Relaxed crystal structures

Cs2TlGaO4 (I-4), relaxed in r2SCAN+rVV10:
{"group": "I-4", "cell": {"a": 6.248, "c": 7.956}, "sites": [["Ga", "2a", 0, 0, 0], ["Tl", "2c", 0, 0.5, 0.25], ["Cs", "2b", 0, 0, 0.5], ["Cs", "2d", 0, 0.5, 0.75], ["O", "8g", 0.1211, 0.2246, 0.1189]]}

Cs2MnGaO4(OH)4 (I-4), relaxed in r2SCAN+rVV10:
{"group": "I-4", "cell": {"a": 6.025, "c": 14.335}, "sites": [["Ga", "2a", 0, 0, 0], ["Mn", "2c", 0, 0.5, 0.25], ["Cs", "2b", 0, 0, 0.5], ["Cs", "2d", 0, 0.5, 0.75], ["O", "8g", 0.2184, 0.1217, 0.0738], ["O", "8g", 0.9582, 0.7126, 0.3141], ["H", "8g", 0.1546, 0.2423, 0.1088]]}

Cs2MnGaO4(OH)4 (P1), no spin, relaxed in r2SCAN+rVV10:
{"group": "P1", "cell": {"a": 5.702, "b": 5.62, "c": 8.642, "alpha": 105.14, "beta": 115.95, "gamma": 86.45}, "sites": [["Ga", "1a", 0, 0, 0], ["Mn", "1a", 0.3079, 0.7396, 0.5406], ["Cs", "1a", 0.4899, 0.5027, 0.0358], ["Cs", "1a", 0.8155, 0.2695, 0.5111], ["O", "1a", 0.3408, 0.0984, 0.1555], ["O", "1a", 0.8201, 0.0011, 0.1345], ["O", "1a", 0.967, 0.6988, 0.8446], ["O", "1a", 0.8578, 0.2361, 0.876], ["O", "1a", 0.3538, -0.0108, 0.6939], ["O", "1a", 0.367, 0.5067, 0.6221], ["O", "1a", 0.4934, 0.7482, 0.4481], ["O", "1a", 1.0084, 0.7146, 0.3944], ["H", "1a", 0.4738, 0.0367, 0.116], ["H", "1a", 0.9193, 0.9162, 0.2254], ["H", "1a", 0.9051, 0.5649, 0.8721], ["H", "1a", 0.6822, 0.1705, 0.7902]]}

Cs8MnGa7O16(OH)4 (P1), relaxed in r2SCAN+rVV10:
{"group": "P1", "cell": {"a": 5.758, "b": 5.765, "c": 20.243, "alpha": 88.91, "beta": 91.81, "gamma": 89.73}, "sites": [["Ga", "1a", 0, 0, 0], ["Ga", "1a", 0.5035, 0.9797, 0.0994], ["Ga", "1a", 0.4796, 0.4737, 0.2011], ["Ga", "1a", -0.0137, 0.4649, 0.3054], ["Ga", "1a", 0.0299, 0.9601, 0.4106], ["Ga", "1a", 0.5418, 0.9869, 0.5117], ["Ga", "1a", 0.5312, 0.4882, 0.6111], ["Mn", "1a", 0.5487, 0.9909, 0.807], ["Cs", "1a", 0.4584, 0.5371, -0.021], ["Cs", "1a", -0.0354, 0.4582, 0.1009], ["Cs", "1a", 0.0048, 0.9496, 0.2042], ["Cs", "1a", 0.5019, 1.0002, 0.3057], ["Cs", "1a", 0.5329, 0.5021, 0.4088], ["Cs", "1a", 0.0503, 0.4415, 0.5103], ["Cs", "1a", 0.005, 0.9448, 0.6336], ["Cs", "1a", 0.0291, 0.5098, 0.8069], ["O", "1a", 0.2787, 0.074, 0.0385], ["O", "1a", 0.7867, 0.928, 0.0615], ["O", "1a", 0.5559, 0.1954, 0.1638], ["O", "1a", 0.4236, 0.6977, 0.1367], ["O", "1a", 0.7094, 0.5496, 0.2622], ["O", "1a", 0.2043, 0.422, 0.243], ["O", "1a", 0.068, 0.6951, 0.3629], ["O", "1a", 0.9363, 0.1987, 0.3542], ["O", "1a", 0.3197, 0.0324, 0.4455], ["O", "1a", 0.823, 0.9051, 0.4767], ["O", "1a", 0.5922, 0.2704, 0.5502], ["O", "1a", 0.4525, 0.7637, 0.5713], ["O", "1a", 0.7725, 0.4988, 0.6738], ["O", "1a", 0.2647, 0.4202, 0.6592], ["O", "1a", 0.0078, 0.7693, 0.9375], ["O", "1a", 0.9252, 0.2741, 0.9518], ["O", "1a", 0.5354, 0.1762, 0.8646], ["O", "1a", 0.5224, 0.7339, 0.8363], ["O", "1a", 0.7939, 1.0124, 0.7731], ["O", "1a", 0.3422, 1.0428, 0.7539], ["H", "1a", 0.9249, 0.4484, 0.6605], ["H", "1a", 0.3144, 0.3077, 0.693], ["H", "1a", 0.9568, 0.6158, 0.9509], ["H", "1a", 0.8047, 0.229, 0.9201]]}

Cs8Ga7TcO16(OH)4 (P1), relaxed in r2SCAN+rVV10:
{"group": "P1", "cell": {"a": 5.78, "b": 5.793, "c": 20.119, "alpha": 88.52, "beta": 91.88, "gamma": 89.38}, "sites": [["Ga", "1a", 0, 0, 0], ["Ga", "1a", 0.506, 0.9709, 0.1001], ["Ga", "1a", 0.4834, 0.4624, 0.2016], ["Ga", "1a", 0.9929, 0.4641, 0.306], ["Ga", "1a", 0.0378, 0.9569, 0.4109], ["Ga", "1a", 0.5515, 0.9677, 0.5123], ["Ga", "1a", 0.538, 0.4653, 0.6122], ["Tc", "1a", 0.5819, 0.9528, 0.809], ["Cs", "1a", 0.4521, 0.5245, 0.9825], ["Cs", "1a", 0.9629, 0.4549, 0.1023], ["Cs", "1a", 0.02, 0.9446, 0.2043], ["Cs", "1a", 0.5236, -0.0088, 0.307], ["Cs", "1a", 0.5277, 0.4907, 0.4093], ["Cs", "1a", 0.0506, 0.4268, 0.5112], ["Cs", "1a", 0.0166, 0.9202, 0.6332], ["Cs", "1a", 0.0649, 0.4705, 0.8085], ["O", "1a", 0.2734, 0.0687, 0.0416], ["O", "1a", 0.783, 0.9181, 0.0595], ["O", "1a", 0.5623, 0.1856, 0.1642], ["O", "1a", 0.4259, 0.6886, 0.1372], ["O", "1a", 0.7161, 0.5391, 0.2613], ["O", "1a", 0.2127, 0.4047, 0.245], ["O", "1a", 0.0766, 0.7167, 0.3544], ["O", "1a", 0.9425, 0.2185, 0.3631], ["O", "1a", 0.3267, 0.02, 0.4469], ["O", "1a", 0.8288, 0.8845, 0.4753], ["O", "1a", 0.6063, 0.2435, 0.5532], ["O", "1a", 0.4616, 0.7369, 0.5696], ["O", "1a", 0.775, 0.4804, 0.6765], ["O", "1a", 0.2693, 0.3984, 0.6591], ["O", "1a", 0.0131, 0.7794, 0.9347], ["O", "1a", 0.9283, 0.2805, 0.9538], ["O", "1a", 0.5446, 0.1448, 0.8714], ["O", "1a", 0.5512, 0.6741, 0.8377], ["O", "1a", 0.8521, -0.017, 0.7778], ["O", "1a", 0.3744, 0.0113, 0.7476], ["H", "1a", 0.9258, 0.4272, 0.6632], ["H", "1a", 0.3181, 0.278, 0.6911], ["H", "1a", 0.9536, 0.6297, 0.9478], ["H", "1a", 0.8044, 0.24, 0.9228]]}

Cs10MnGa9O20(OH)4 (P1), relaxed in r2SCAN+rVV10:
{"group": "P1", "cell": {"a": 5.792, "b": 5.775, "c": 24.52, "alpha": 95.89, "beta": 84.69, "gamma": 90.04}, "sites": [["Ga", "1a", 0, 0, 0], ["Ga", "1a", 0.4597, 0.0148, 0.0825], ["Ga", "1a", 0.3929, 0.5514, 0.1661], ["Ga", "1a", 0.8565, 0.618, 0.2525], ["Ga", "1a", 0.8368, 0.1529, 0.3386], ["Ga", "1a", 0.3027, 0.1605, 0.4249], ["Ga", "1a", 0.2833, 0.7005, 0.511], ["Ga", "1a", 0.7508, 0.7741, 0.5948], ["Ga", "1a", 0.7014, 0.3176, 0.6773], ["Mn", "1a", 0.6362, 0.904, 0.8397], ["Cs", "1a", 0.4646, 0.5182, 0.9822], ["Cs", "1a", 0.9134, 0.5062, 0.0836], ["Cs", "1a", 0.9359, 0.0469, 0.1676], ["Cs", "1a", 0.3936, 0.1128, 0.2543], ["Cs", "1a", 0.3089, 0.6406, 0.3381], ["Cs", "1a", 0.7803, 0.6914, 0.4229], ["Cs", "1a", 0.801, 0.238, 0.5089], ["Cs", "1a", 0.2678, 0.2298, 0.5939], ["Cs", "1a", 0.1664, 0.7846, 0.695], ["Cs", "1a", 0.1174, 0.4282, 0.8391], ["O", "1a", 0.2546, 0.0915, 0.0344], ["O", "1a", 0.7552, 0.9521, 0.0495], ["O", "1a", 0.4829, 0.2535, 0.1374], ["O", "1a", 0.3646, 0.7424, 0.1113], ["O", "1a", 0.6052, 0.6608, 0.2137], ["O", "1a", 0.1072, 0.5215, 0.2043], ["O", "1a", 0.9265, 0.9037, 0.2883], ["O", "1a", 0.7854, 0.4126, 0.3035], ["O", "1a", 0.0584, 0.2278, 0.386], ["O", "1a", 0.5603, 0.0869, 0.3769], ["O", "1a", 0.3489, 0.4063, 0.476], ["O", "1a", 0.2196, 0.9011, 0.4605], ["O", "1a", 0.5535, 0.7964, 0.5408], ["O", "1a", 0.044, 0.6769, 0.5649], ["O", "1a", 0.7904, 0.0727, 0.6271], ["O", "1a", 0.6373, 0.5742, 0.644], ["O", "1a", 0.9162, 0.3599, 0.7289], ["O", "1a", 0.4159, 0.269, 0.7176], ["O", "1a", 0.0411, 0.7431, 0.9481], ["O", "1a", 0.95, 0.2538, 0.9599], ["O", "1a", 0.5991, 0.1136, 0.8877], ["O", "1a", 0.6001, 0.6598, 0.8642], ["O", "1a", 0.8934, 0.9137, 0.8108], ["O", "1a", 0.4512, 0.9305, 0.796], ["H", "1a", 0.0712, 0.2983, 0.718], ["H", "1a", 0.4506, 0.1698, 0.7454], ["H", "1a", 0.9789, 0.5969, 0.9589], ["H", "1a", 0.8443, 0.195, 0.9334]]}

Rb10MnGa9O20(OH)4 (P1), relaxed in r2SCAN+rVV10:
{"group": "P1", "cell": {"a": 5.666, "b": 5.663, "c": 23.104, "alpha": 95.59, "beta": 84.19, "gamma": 89.93}, "sites": [["Ga", "1a", 0, 0, 0], ["Ga", "1a", 0.4574, 0.004, 0.0845], ["Ga", "1a", 0.4286, 0.5392, 0.1707], ["Ga", "1a", 0.8909, 0.6155, 0.2575], ["Ga", "1a", 0.8395, 0.1501, 0.3446], ["Ga", "1a", 0.304, 0.1431, 0.4312], ["Ga", "1a", 0.291, 0.6802, 0.5187], ["Ga", "1a", 0.7552, 0.7564, 0.6037], ["Ga", "1a", 0.7047, 0.3013, 0.6886], ["Mn", "1a", 0.6817, 0.8657, 0.8441], ["Rb", "1a", 0.476, 0.4713, 0.9901], ["Rb", "1a", 0.9276, 0.5303, 0.0857], ["Rb", "1a", 0.9589, 0.0709, 0.1717], ["Rb", "1a", 0.4187, 0.0794, 0.2569], ["Rb", "1a", 0.3139, 0.6125, 0.3452], ["Rb", "1a", 0.7815, 0.684, 0.4293], ["Rb", "1a", 0.813, 0.2257, 0.5186], ["Rb", "1a", 0.2792, 0.2113, 0.6014], ["Rb", "1a", 0.1701, 0.768, 0.7001], ["Rb", "1a", 0.186, 0.4339, 0.8437], ["O", "1a", 0.2056, 0.1209, 0.0506], ["O", "1a", 0.7186, 0.9025, 0.035], ["O", "1a", 0.5399, 0.2449, 0.1376], ["O", "1a", 0.3413, 0.739, 0.1183], ["O", "1a", 0.6851, 0.6757, 0.2041], ["O", "1a", 0.1765, 0.4831, 0.224], ["O", "1a", 0.9719, 0.9055, 0.2937], ["O", "1a", 0.7603, 0.4125, 0.3088], ["O", "1a", 0.0436, 0.25, 0.3987], ["O", "1a", 0.5519, 0.0434, 0.3769], ["O", "1a", 0.3923, 0.387, 0.4825], ["O", "1a", 0.1951, 0.8824, 0.4679], ["O", "1a", 0.5599, 0.8116, 0.5473], ["O", "1a", 0.0492, 0.6275, 0.5752], ["O", "1a", 0.8272, 0.0502, 0.639], ["O", "1a", 0.6081, 0.5453, 0.6506], ["O", "1a", 0.9285, 0.3786, 0.7402], ["O", "1a", 0.4171, 0.2168, 0.7291], ["O", "1a", 0.1189, 0.7366, 0.9527], ["O", "1a", 0.9561, 0.2596, 0.9571], ["O", "1a", 0.5834, 0.0922, 0.8866], ["O", "1a", 0.6713, 0.6353, 0.8787], ["O", "1a", 0.9501, 0.9112, 0.82], ["O", "1a", 0.5195, 0.8243, 0.7912], ["H", "1a", 0.0723, 0.2831, 0.7312], ["H", "1a", 0.4596, 0.0946, 0.753], ["H", "1a", 1.0104, 0.6051, 0.9561], ["H", "1a", 0.8492, 0.205, 0.9285]]}

Rb10MnGa3Al6O20(OH)4 (P1), relaxed in r2SCAN+rVV10:
{"group": "P1", "cell": {"a": 5.573, "b": 5.565, "c": 23.25, "alpha": 95.69, "beta": 84.21, "gamma": 89.83}, "sites": [["Ga", "1a", 0, 0, 0], ["Al", "1a", 0.4578, 0.0152, 0.0858], ["Al", "1a", 0.4268, 0.5501, 0.1703], ["Al", "1a", 0.8924, 0.623, 0.2555], ["Ga", "1a", 0.8384, 0.1564, 0.3428], ["Al", "1a", 0.3034, 0.1517, 0.4298], ["Al", "1a", 0.2953, 0.6861, 0.5152], ["Al", "1a", 0.7605, 0.7578, 0.5992], ["Ga", "1a", 0.7105, 0.3006, 0.6849], ["Mn", "1a", 0.6789, 0.8673, 0.8425], ["Rb", "1a", 0.4806, 0.4823, 0.9902], ["Rb", "1a", 0.9389, 0.5355, 0.0873], ["Rb", "1a", 0.946, 0.0762, 0.1705], ["Rb", "1a", 0.4118, 0.0892, 0.2549], ["Rb", "1a", 0.3224, 0.6169, 0.3431], ["Rb", "1a", 0.7947, 0.6956, 0.4282], ["Rb", "1a", 0.8032, 0.2298, 0.5154], ["Rb", "1a", 0.2766, 0.2175, 0.5974], ["Rb", "1a", 0.1717, 0.7667, 0.697], ["Rb", "1a", 0.1826, 0.4279, 0.8422], ["O", "1a", 0.2175, 0.1078, 0.0491], ["O", "1a", 0.7185, 0.9247, 0.0401], ["O", "1a", 0.5143, 0.265, 0.1346], ["O", "1a", 0.3678, 0.7627, 0.1223], ["O", "1a", 0.6712, 0.6527, 0.2081], ["O", "1a", 0.166, 0.5131, 0.2176], ["O", "1a", 0.9552, 0.9105, 0.2891], ["O", "1a", 0.7904, 0.4313, 0.3078], ["O", "1a", 0.0446, 0.2303, 0.398], ["O", "1a", 0.5422, 0.0704, 0.3762], ["O", "1a", 0.3704, 0.402, 0.4772], ["O", "1a", 0.2316, 0.8993, 0.4678], ["O", "1a", 0.5539, 0.7865, 0.548], ["O", "1a", 0.0451, 0.6519, 0.5662], ["O", "1a", 0.8166, 0.0457, 0.6335], ["O", "1a", 0.6366, 0.5553, 0.6471], ["O", "1a", 0.931, 0.3669, 0.7383], ["O", "1a", 0.4159, 0.2241, 0.7253], ["O", "1a", 0.1094, 0.7352, 0.9504], ["O", "1a", 0.9585, 0.2625, 0.9568], ["O", "1a", 0.5847, 0.0961, 0.8861], ["O", "1a", 0.6652, 0.6294, 0.8756], ["O", "1a", 0.9519, 0.909, 0.8181], ["O", "1a", 0.5113, 0.8342, 0.7903], ["H", "1a", 0.0857, 0.2835, 0.7289], ["H", "1a", 0.4581, 0.1032, 0.7501], ["H", "1a", 0.0114, 0.593, 0.9553], ["H", "1a", 0.851, 0.2059, 0.9282]]}
